Relaxed structures: P63/mmc Mg(10-10) on P63/mmc V2GaC(0001)

6 cells of Mg(10-10) on 13 of V2GaC(0001), with [1-21-1] along [7-5-20]; the film is strained by +0.2% and −3.5% in the plane and +1.3% along its normal. The learned potential PET-MAD placed the film on the substrate, for up to three pairs of terminations. DFT then relaxed up to 6 Å on each side of the interface, with the rest of the substrate held and the rest of the film rigid, and the same atoms of each slab alone.

The interface (C26Ga26Mg60V52), relaxed in r2SCAN+rVV10:
164
Lattice="-2.912 10.0876 0 -7.2801 -7.5657 0 0 0 38.4" pbc="T T F"
Ga -7.279 -5.879 6.921
Ga -5.823 -3.357 6.921
Ga -7.279 -0.835 6.921
Ga -4.367 -0.835 6.921
Ga -1.455 -0.835 6.921
Ga -8.735 1.686 6.921
Ga -5.823 1.686 6.921
Ga -2.911 1.686 6.921
Ga -7.279 4.208 6.921
Ga -4.367 4.208 6.921
Ga -1.455 4.208 6.921
Ga -5.823 6.73 6.921
Ga -2.911 6.73 6.921
V -7.28 -4.201 9.006
V -4.368 -4.201 9.006
V -8.736 -1.679 9.006
V -5.824 -1.679 9.006
V -2.912 -1.679 9.006
V -7.28 0.843 9.006
V -4.368 0.843 9.006
V -1.456 0.843 9.006
V -8.736 3.365 9.006
V -5.824 3.365 9.006
V -2.912 3.365 9.006
V -4.368 5.887 9.006
V -2.912 8.409 9.006
C -5.826 -5.041 10.107
C -7.282 -2.519 10.107
C -4.37 -2.519 10.107
C -8.738 0.003 10.107
C -5.826 0.003 10.107
C -2.914 0.003 10.107
C -0.002 0.003 10.107
C -7.282 2.525 10.107
C -4.37 2.525 10.107
C -1.458 2.525 10.107
C -5.826 5.047 10.107
C -2.914 5.047 10.107
C -4.37 7.569 10.107
V -7.281 -5.882 11.209
V -5.825 -3.36 11.209
V -7.281 -0.838 11.209
V -4.369 -0.838 11.209
V -1.457 -0.838 11.209
V -8.737 1.684 11.209
V -5.825 1.684 11.209
V -2.913 1.684 11.209
V -7.281 4.206 11.209
V -4.369 4.206 11.209
V -1.457 4.206 11.209
V -5.825 6.728 11.209
V -2.913 6.728 11.209
Ga -7.283 -4.206 13.297
Ga -4.374 -4.196 13.286
Ga -8.735 -1.681 13.29
Ga -5.816 -1.68 13.291
Ga -2.911 -1.674 13.288
Ga -7.28 0.841 13.285
Ga -4.365 0.846 13.287
Ga -1.458 0.836 13.294
Ga -8.748 3.357 13.284
Ga -5.835 3.37 13.283
Ga -2.912 3.367 13.29
Ga -4.378 5.889 13.288
Ga -2.92 8.399 13.289
V -7.278 -5.893 15.389
V -5.824 -3.35 15.384
V -1.454 -0.851 15.396
V -7.278 -0.839 15.375
V -4.35 -0.824 15.385
V -8.742 1.671 15.371
V -5.823 1.69 15.369
V -2.899 1.684 15.383
V -7.306 4.211 15.367
V -4.378 4.202 15.37
V -1.46 4.207 15.387
V -5.841 6.743 15.381
V -2.917 6.709 15.379
C -5.842 -5.045 16.515
C -7.281 -2.503 16.502
C -4.368 -2.488 16.519
C -8.715 -0.036 16.484
C -5.805 0.041 16.481
C -2.881 0.006 16.523
C -10.181 2.487 16.512
C -7.293 2.508 16.464
C -1.441 2.518 16.505
C -4.38 2.551 16.493
C -5.881 5.045 16.462
C -2.93 5.027 16.512
C -4.381 7.544 16.515
V -5.828 -1.615 17.534
V -4.317 0.897 17.538
V -5.889 3.385 17.536
V -4.438 5.827 17.516
V -2.878 8.318 17.53
V -7.29 -4.167 17.568
V -4.415 -4.168 17.561
V -8.756 -1.717 17.603
V -2.893 -1.662 17.599
V -7.278 0.834 17.563
V -1.402 0.845 17.587
V -8.73 3.331 17.563
V -2.891 3.339 17.576
Mg -6.805 -5.621 19.927
Mg -5.987 -2.878 19.916
Mg -5.399 0.159 19.876
Mg -4.461 3.266 19.885
Mg -3.583 6.336 19.98
Mg -3.279 9.307 19.954
Mg -8.139 -0.496 20.122
Mg -7.476 2.386 20.064
Mg -1.597 4.106 20.098
Mg -6.582 5.2 20.128
Mg -2.588 1.162 20.195
Mg -3.24 -1.915 20.428
Mg -5.413 1.871 22.418
Mg -6.919 -4.012 22.507
Mg -6.129 -1.109 22.462
Mg -0.382 0.649 22.518
Mg -4.668 4.85 22.47
Mg -3.949 7.793 22.532
Mg -7.624 3.967 23.142
Mg -1.767 5.682 23.137
Mg -3.983 -3.2 23.236
Mg -3.263 -0.225 23.234
Mg -8.314 1.04 23.154
Mg -2.54 2.746 23.185
Mg -7.231 -5.476 25.127
Mg -6.503 -2.534 25.127
Mg -5.775 0.408 25.127
Mg -5.047 3.351 25.127
Mg -4.319 6.293 25.127
Mg -3.591 9.235 25.127
Mg -3.591 -1.694 26.085
Mg -8.687 -0.433 26.085
Mg -2.863 1.248 26.085
Mg -7.959 2.509 26.085
Mg -2.135 4.19 26.085
Mg -7.231 5.451 26.085
Mg -6.865 -4.006 27.906
Mg -6.137 -1.064 27.906
Mg -0.312 0.617 27.906
Mg -5.409 1.878 27.906
Mg -4.681 4.82 27.906
Mg -3.953 7.762 27.906
Mg -3.952 -3.166 28.829
Mg -3.224 -0.224 28.829
Mg -8.32 1.037 28.829
Mg -2.496 2.718 28.829
Mg -7.592 3.979 28.829
Mg -1.768 5.661 28.829
Mg -7.227 -5.481 30.722
Mg -6.499 -2.539 30.722
Mg -5.771 0.403 30.722
Mg -5.043 3.345 30.722
Mg -4.315 6.287 30.722
Mg -3.587 9.23 30.722
Mg -3.586 -1.699 31.554
Mg -8.682 -0.438 31.554
Mg -2.858 1.244 31.554
Mg -7.954 2.505 31.554
Mg -2.13 4.186 31.554
Mg -7.226 5.447 31.554

The strained slab of P63/mmc Mg(10-10) alone (Mg60), relaxed in r2SCAN+rVV10:
60
Lattice="-2.912 10.0876 0 -7.2801 -7.5657 0 0 0 25.6" pbc="T T F"
Mg -7.252 -5.479 6.853
Mg -6.524 -2.536 6.853
Mg -5.796 0.406 6.853
Mg -5.068 3.348 6.853
Mg -4.34 6.29 6.853
Mg -3.612 9.232 6.853
Mg -3.613 -1.695 7.684
Mg -8.709 -0.434 7.684
Mg -2.885 1.247 7.684
Mg -7.981 2.508 7.684
Mg -2.157 4.189 7.684
Mg -7.253 5.45 7.684
Mg -6.891 -4.005 9.576
Mg -6.163 -1.062 9.576
Mg -0.339 0.619 9.576
Mg -5.435 1.88 9.576
Mg -4.707 4.822 9.576
Mg -3.979 7.764 9.576
Mg -3.98 -3.164 10.5
Mg -3.252 -0.222 10.5
Mg -8.348 1.039 10.5
Mg -2.524 2.721 10.5
Mg -7.62 3.982 10.5
Mg -1.796 5.663 10.5
Mg -7.258 -5.476 12.32
Mg -6.53 -2.533 12.32
Mg -5.802 0.409 12.32
Mg -5.074 3.351 12.32
Mg -4.346 6.293 12.32
Mg -3.618 9.235 12.32
Mg -3.618 -1.694 13.279
Mg -8.714 -0.433 13.279
Mg -2.89 1.248 13.279
Mg -7.986 2.509 13.279
Mg -2.162 4.191 13.279
Mg -7.258 5.451 13.279
Mg -6.892 -4.006 15.1
Mg -6.164 -1.064 15.1
Mg -0.34 0.617 15.1
Mg -5.436 1.878 15.1
Mg -4.708 4.82 15.1
Mg -3.98 7.763 15.1
Mg -3.98 -3.166 16.023
Mg -3.252 -0.224 16.023
Mg -8.348 1.037 16.023
Mg -2.524 2.719 16.023
Mg -7.62 3.98 16.023
Mg -1.796 5.661 16.023
Mg -7.254 -5.481 17.916
Mg -6.526 -2.539 17.916
Mg -5.798 0.403 17.916
Mg -5.07 3.345 17.916
Mg -4.342 6.288 17.916
Mg -3.614 9.23 17.916
Mg -3.613 -1.698 18.747
Mg -8.709 -0.437 18.747
Mg -2.885 1.244 18.747
Mg -7.981 2.505 18.747
Mg -2.157 4.186 18.747
Mg -7.253 5.447 18.747

The interface (C26Ga26Mg60V52), relaxed in r2SCAN+rVV10:
164
Lattice="-2.912 10.0876 0 -7.2801 -7.5657 0 0 0 38.4" pbc="T T F"
V -7.281 -5.886 6.96
V -5.825 -3.364 6.96
V -7.281 -0.842 6.96
V -4.369 -0.842 6.96
V -1.457 -0.842 6.96
V -8.737 1.68 6.96
V -5.825 1.68 6.96
V -2.913 1.68 6.96
V -7.281 4.202 6.96
V -4.369 4.202 6.96
V -1.457 4.202 6.96
V -5.825 6.724 6.96
V -2.913 6.724 6.96
C -5.823 -5.044 8.001
C -7.279 -2.522 8.001
C -4.367 -2.522 8.001
C -8.736 0 8.001
C -5.823 0 8.001
C -2.911 0 8.001
C 0.001 0 8.001
C -7.279 2.522 8.001
C -4.367 2.522 8.001
C -1.455 2.522 8.001
C -5.823 5.044 8.001
C -2.911 5.044 8.001
C -4.367 7.565 8.001
V -7.278 -4.203 9.103
V -4.366 -4.203 9.103
V -8.734 -1.681 9.103
V -5.822 -1.681 9.103
V -2.91 -1.681 9.103
V -7.278 0.84 9.103
V -4.366 0.84 9.103
V -1.454 0.841 9.103
V -8.734 3.362 9.103
V -5.822 3.362 9.103
V -2.91 3.362 9.103
V -4.366 5.884 9.103
V -2.91 8.406 9.103
Ga -7.28 -5.884 11.201
Ga -5.824 -3.363 11.201
Ga -7.28 -0.841 11.201
Ga -4.368 -0.841 11.201
Ga -1.456 -0.841 11.201
Ga -8.736 1.681 11.201
Ga -5.824 1.681 11.201
Ga -2.912 1.681 11.201
Ga -7.28 4.203 11.201
Ga -4.368 4.203 11.201
Ga -1.456 4.203 11.201
Ga -5.824 6.725 11.201
Ga -2.912 6.725 11.201
V -7.277 -4.2 13.28
V -4.369 -4.205 13.28
V -8.741 -1.687 13.279
V -5.827 -1.68 13.276
V -2.905 -1.687 13.275
V -7.285 0.835 13.278
V -4.363 0.836 13.273
V -1.443 0.84 13.277
V -8.736 3.363 13.284
V -5.828 3.354 13.277
V -2.907 3.356 13.276
V -4.374 5.875 13.278
V -2.915 8.402 13.281
C -5.823 -5.032 14.391
C -7.281 -2.513 14.389
C -4.367 -2.514 14.379
C -8.75 -0.005 14.388
C -5.821 -0.006 14.385
C -2.896 0.005 14.373
C -10.189 2.522 14.398
C -7.281 2.522 14.391
C -4.365 2.504 14.38
C -1.441 2.53 14.385
C -5.827 5.038 14.39
C -2.921 5.029 14.382
C -4.374 7.557 14.392
V -7.269 -5.875 15.494
V -5.819 -3.343 15.48
V -7.292 -0.83 15.488
V -4.34 -0.834 15.465
V -1.456 -0.846 15.485
V -8.732 1.672 15.485
V -5.824 1.669 15.477
V -2.885 1.684 15.474
V -7.287 4.208 15.488
V -4.372 4.173 15.474
V -1.457 4.215 15.492
V -5.839 6.724 15.488
V -2.925 6.699 15.478
Ga -5.767 -1.421 17.511
Ga -4.211 0.95 17.529
Ga -4.593 5.707 17.529
Ga -2.922 8.281 17.517
Ga -4.481 -4.178 17.641
Ga -7.292 -4.017 17.572
Ga -1.379 0.838 17.605
Ga -8.758 3.289 17.589
Ga -6.002 3.295 17.577
Ga -2.817 3.352 17.587
Ga -8.788 -1.663 17.657
Ga -2.872 -1.728 17.681
Ga -7.331 0.848 17.66
Mg -4.479 3.575 19.737
Mg -6.713 -5.434 19.785
Mg -5.867 -2.652 19.789
Mg -5.377 0.396 19.783
Mg -3.652 6.581 19.78
Mg -3.198 9.484 19.825
Mg -2.513 1.393 20.17
Mg -7.415 2.621 20.182
Mg -1.554 4.293 20.171
Mg -8.142 -0.329 20.308
Mg -6.574 5.551 20.38
Mg -3.086 -1.578 20.561
Mg -7.041 -6.835 22.433
Mg -6.335 -3.929 22.429
Mg -5.615 -0.994 22.408
Mg -4.878 1.992 22.353
Mg -4.138 4.97 22.383
Mg -3.412 7.909 22.427
Mg -8.52 -1.8 23.209
Mg -7.764 1.145 23.211
Mg -1.974 2.839 23.182
Mg -7.043 4.075 23.233
Mg -3.425 -3.064 23.288
Mg -2.692 -0.085 23.26
Mg -6.695 -5.365 25.112
Mg -5.967 -2.423 25.112
Mg -5.239 0.519 25.112
Mg -4.511 3.461 25.112
Mg -3.783 6.404 25.112
Mg -3.055 9.346 25.112
Mg -3.055 -1.583 26.07
Mg -8.151 -0.322 26.07
Mg -2.327 1.359 26.07
Mg -7.423 2.62 26.07
Mg -1.599 4.301 26.07
Mg -6.695 5.562 26.07
Mg -7.057 -6.838 27.891
Mg -6.329 -3.896 27.891
Mg -5.601 -0.953 27.891
Mg -4.873 1.989 27.891
Mg -4.145 4.931 27.891
Mg -3.417 7.873 27.891
Mg -3.416 -3.055 28.814
Mg -8.512 -1.794 28.814
Mg -2.688 -0.113 28.814
Mg -7.784 1.148 28.814
Mg -1.96 2.829 28.814
Mg -7.056 4.09 28.814
Mg -6.691 -5.371 30.707
Mg -5.963 -2.428 30.707
Mg -5.235 0.514 30.707
Mg -4.507 3.456 30.707
Mg -3.779 6.398 30.707
Mg -3.051 9.341 30.707
Mg -3.05 -1.588 31.539
Mg -8.146 -0.327 31.539
Mg -2.322 1.355 31.539
Mg -7.418 2.615 31.539
Mg -1.594 4.297 31.539
Mg -6.69 5.558 31.539
